Relaxed structures from a DFT study of S on Si's site in NiSi (Pnma)

They can include metastable forms and reference structures, such as a clean host or a free molecule. Learned potentials proposed many of the starting structures, and made any amorphous part.

A periodic cell (Ni48SSi47), relaxed in PBEsol:
96
Lattice="0 0 -11.022 0 -10.0772 -5.511 -10.1986 0 -5.511" pbc="T T T"
Ni -10.157 -9.231 -21.02
Si -9.294 -9.235 -18.81
Si -9.283 -5.876 -18.816
Ni -7.696 -7.563 -18.26
Ni -5.15 -7.551 -17.57
Si -6.714 -9.257 -17.031
Si -6.741 -5.881 -17.015
Si -8.564 -7.569 -16.069
Si -3.466 -7.556 -16.053
Si -8.559 -4.207 -16.05
Si -8.558 -0.833 -16.049
Ni -10.152 -9.231 -15.506
Ni -5.046 -9.242 -15.506
Ni -10.157 -5.885 -15.509
Ni -5.05 -5.873 -15.503
Ni -10.139 -2.52 -15.496
Ni -7.594 -9.235 -14.817
Ni -2.504 -9.242 -14.816
Ni -7.616 -5.904 -14.814
Ni -2.506 -5.873 -14.807
Ni -7.596 -2.522 -14.806
Si -6.006 -7.56 -14.262
Si -0.918 -7.555 -14.261
Si -6.064 -4.235 -14.29
Si -6.067 -0.802 -14.293
S -4.14 -2.521 -13.356
Si -9.283 -9.241 -13.304
Si -4.186 -9.242 -13.301
Si -9.294 -5.881 -13.3
Si -4.198 -5.878 -13.29
Si -9.298 -2.52 -13.298
Ni -7.696 -7.553 -12.749
Ni -2.601 -7.556 -12.747
Ni -7.7 -4.189 -12.746
Ni -2.608 -4.182 -12.748
Ni -7.699 -0.851 -12.748
Ni -2.61 -0.852 -12.745
Ni -5.149 -7.566 -12.06
Ni -0.056 -7.548 -12.062
Ni -5.154 -4.16 -12.072
Ni -0.046 -4.197 -12.054
Ni -5.152 -0.881 -12.074
Si -6.741 -9.236 -11.504
Si -1.639 -9.233 -11.504
Si -6.715 -5.861 -11.519
Si -1.648 -5.865 -11.513
Si -6.769 -2.519 -11.47
Si -1.625 -2.519 -11.474
Si -8.564 -7.547 -10.558
Si -3.465 -7.561 -10.542
Si -8.566 -4.203 -10.538
Si -3.469 -4.189 -10.533
Si -3.468 -0.851 -10.532
Si -8.566 -0.836 -10.539
Ni -5.05 -9.241 -9.994
Ni -10.151 -5.885 -9.995
Ni -5.046 -5.876 -9.994
Ni -10.152 -2.518 -9.991
Ni -5.059 -2.521 -9.983
Ni -7.617 -9.212 -9.304
Ni -2.504 -9.245 -9.297
Ni -7.594 -5.881 -9.306
Ni -2.505 -5.873 -9.306
Ni -7.605 -2.519 -9.29
Ni -2.496 -2.521 -9.285
Si -6.006 -7.557 -8.75
Si -0.918 -7.561 -8.75
Si -6.013 -4.201 -8.742
Si -0.906 -4.202 -8.749
Si -6.013 -0.839 -8.743
Si -0.907 -0.838 -8.749
Si -4.199 -9.238 -7.781
Si -4.186 -5.875 -7.789
Si -9.29 -2.52 -7.788
Si -4.193 -2.52 -7.789
Ni -2.601 -7.561 -7.236
Ni -7.696 -4.198 -7.231
Ni -2.596 -4.203 -7.242
Ni -7.696 -0.842 -7.231
Ni -2.597 -0.837 -7.242
Ni -0.056 -7.567 -6.551
Ni -5.149 -4.199 -6.539
Ni -0.05 -4.204 -6.541
Ni -5.15 -0.84 -6.541
Ni -0.05 -0.835 -6.542
Si -1.647 -9.25 -6.001
Si -1.639 -5.884 -5.993
Si -6.732 -2.52 -5.984
Si -1.633 -2.52 -5.999
Si -3.449 -4.21 -5.063
Si -3.449 -0.829 -5.063
Ni -5.06 -2.518 -4.454
Ni -2.514 -2.519 -3.8
Si -0.903 -4.205 -3.237
Si -0.903 -0.833 -3.235
Ni -0.046 -0.843 -1.031
